Relaxed structures: P-62m TaN(10-10) on Fm-3m Ag(111)

1 cell of TaN(10-10) on 2 of Ag(111), with [0001] along [10-1]; the film is strained by −0.6% and −3.7% in the plane and +2.0% along its normal. The learned potential PET-MAD placed the film on the substrate, for up to three pairs of terminations. DFT then relaxed up to 6 Å on each side of the interface, with the rest of the substrate held and the rest of the film rigid, and the same atoms of each slab alone.

The interface (10 Ag, 9 N and 9 Ta atoms), relaxed in r2SCAN+rVV10:
28
Lattice="2.8869 0 0 0 5.0002 0 0 0 38.4" pbc="T T F"
Ag 0.001 1.666 7.293
Ag 1.445 4.166 7.293
Ag 1.445 2.496 9.652
Ag 0.001 4.996 9.652
Ag 1.443 0.833 12.002
Ag 0 3.334 12.002
Ag 1.442 4.175 14.332
Ag 2.885 1.705 14.378
Ag 2.882 0.004 16.64
Ag 1.439 2.539 16.795
Ta 1.438 0.372 19.089
N 1.437 2.311 19.171
Ta 2.881 2.82 20.567
N 1.437 4.391 20.87
N 1.437 1.879 21.892
Ta 2.881 0.348 22.145
Ta 1.437 2.83 23.671
N 1.437 4.833 23.67
Ta 2.881 0.34 25.18
N 1.437 1.888 25.473
N 1.437 4.388 26.435
Ta 2.881 2.849 26.732
Ta 1.439 0.33 28.232
N 1.437 2.342 28.268
Ta 2.883 2.91 29.78
N 1.438 4.46 30.122
Ta 2.879 0.57 31.118
N 1.439 2.015 31.105

The strained slab of P-62m TaN(10-10) alone (9 N and 9 Ta atoms), relaxed in r2SCAN+rVV10:
18
Lattice="2.8869 0 0 0 5.0002 0 0 0 25.6" pbc="T T F"
Ta 1.434 0.395 6.825
N 1.434 2.312 6.904
Ta 2.877 2.842 8.288
N 1.434 4.437 8.583
N 1.434 1.914 9.624
Ta 2.877 0.381 9.878
Ta 1.433 2.865 11.404
N 1.434 4.868 11.398
Ta 2.877 0.374 12.91
N 1.433 1.923 13.203
N 1.434 4.423 14.166
Ta 2.877 2.883 14.462
Ta 1.435 0.364 15.962
N 1.433 2.377 15.999
Ta 2.879 2.945 17.511
N 1.434 4.494 17.853
Ta 2.876 0.604 18.849
N 1.436 2.049 18.836

The interface (10 Ag, 9 N and 9 Ta atoms), relaxed in r2SCAN+rVV10:
28
Lattice="2.8869 0 0 0 5.0002 0 0 0 38.4" pbc="T T F"
Ag 0.001 1.666 7.234
Ag 1.445 4.166 7.234
Ag 1.445 2.496 9.593
Ag 0.001 4.996 9.593
Ag 1.443 0.833 11.943
Ag 0 3.334 11.943
Ag 2.883 1.669 14.265
Ag 1.442 4.185 14.31
Ag 1.435 2.453 16.602
Ag 2.886 0.005 16.72
Ta 2.867 2.906 19.041
N 1.422 4.377 19.314
N 1.423 1.851 20.173
Ta 2.866 0.333 20.552
Ta 1.423 2.815 21.999
N 1.422 4.822 22.058
Ta 2.866 0.349 23.558
N 1.422 1.887 23.823
N 1.422 4.387 24.803
Ta 2.866 2.839 25.094
Ta 1.424 0.326 26.607
N 1.422 2.32 26.622
Ta 2.867 2.862 28.135
N 1.423 4.41 28.398
N 1.424 1.933 29.471
Ta 2.867 0.318 29.718
N 1.422 4.712 31.101
Ta 1.431 2.832 31.246

The strained slab of P-62m TaN(10-10) alone (9 N and 9 Ta atoms), relaxed in r2SCAN+rVV10:
18
Lattice="2.8869 0 0 0 5.0002 0 0 0 25.6" pbc="T T F"
Ta 2.858 2.959 6.72
N 1.414 4.405 6.877
N 1.414 1.863 7.771
Ta 2.858 0.357 8.153
Ta 1.414 2.827 9.61
N 1.414 4.828 9.654
Ta 2.858 0.352 11.165
N 1.414 1.891 11.421
N 1.414 4.389 12.406
Ta 2.857 2.841 12.697
Ta 1.415 0.327 14.21
N 1.414 2.321 14.224
Ta 2.858 2.863 15.738
N 1.414 4.411 16.001
N 1.416 1.934 17.074
Ta 2.859 0.319 17.321
N 1.413 4.713 18.704
Ta 1.423 2.833 18.849

The interface (10 Ag, 9 N and 9 Ta atoms), relaxed in r2SCAN+rVV10:
28
Lattice="2.8869 0 0 0 5.0002 0 0 0 38.4" pbc="T T F"
Ag 0.001 1.666 7.044
Ag 1.445 4.166 7.044
Ag 1.445 2.496 9.403
Ag 0.001 4.996 9.403
Ag 1.443 0.833 11.752
Ag 0 3.334 11.752
Ag 2.871 1.61 14.088
Ag 1.441 4.12 14.12
Ag 1.407 2.384 16.379
Ag 0.004 4.87 16.516
N 1.318 2.64 18.657
Ta 2.76 1.278 18.938
Ta 1.316 3.689 20.345
N 1.316 0.679 20.418
Ta 2.759 1.204 21.921
N 1.315 2.749 22.174
N 1.315 0.237 23.173
Ta 2.758 3.703 23.441
Ta 1.316 1.198 24.957
N 1.314 3.19 24.959
Ta 2.758 3.722 26.489
N 1.314 0.264 26.755
N 1.315 2.777 27.781
Ta 2.758 1.223 28.002
N 1.314 0.681 29.509
Ta 1.315 3.682 29.625
Ta 2.759 1.363 30.928
N 1.317 2.648 31.346

The strained slab of P-62m TaN(10-10) alone (9 N and 9 Ta atoms), relaxed in r2SCAN+rVV10:
18
Lattice="2.8869 0 0 0 5.0002 0 0 0 25.92" pbc="T T F"
N 1.296 2.277 6.492
Ta 2.739 1.118 7.039
Ta 1.295 3.445 8.265
N 1.295 0.437 8.479
Ta 2.739 1.007 9.937
N 1.295 2.583 10.136
N 1.295 0.044 11.182
Ta 2.739 3.514 11.446
Ta 1.296 1.009 12.963
N 1.295 3.001 12.965
Ta 2.738 3.533 14.495
N 1.295 0.075 14.76
N 1.295 2.588 15.787
Ta 2.738 1.034 16.008
N 1.294 0.492 17.515
Ta 1.296 3.493 17.631
Ta 2.739 1.174 18.934
N 1.297 2.459 19.351
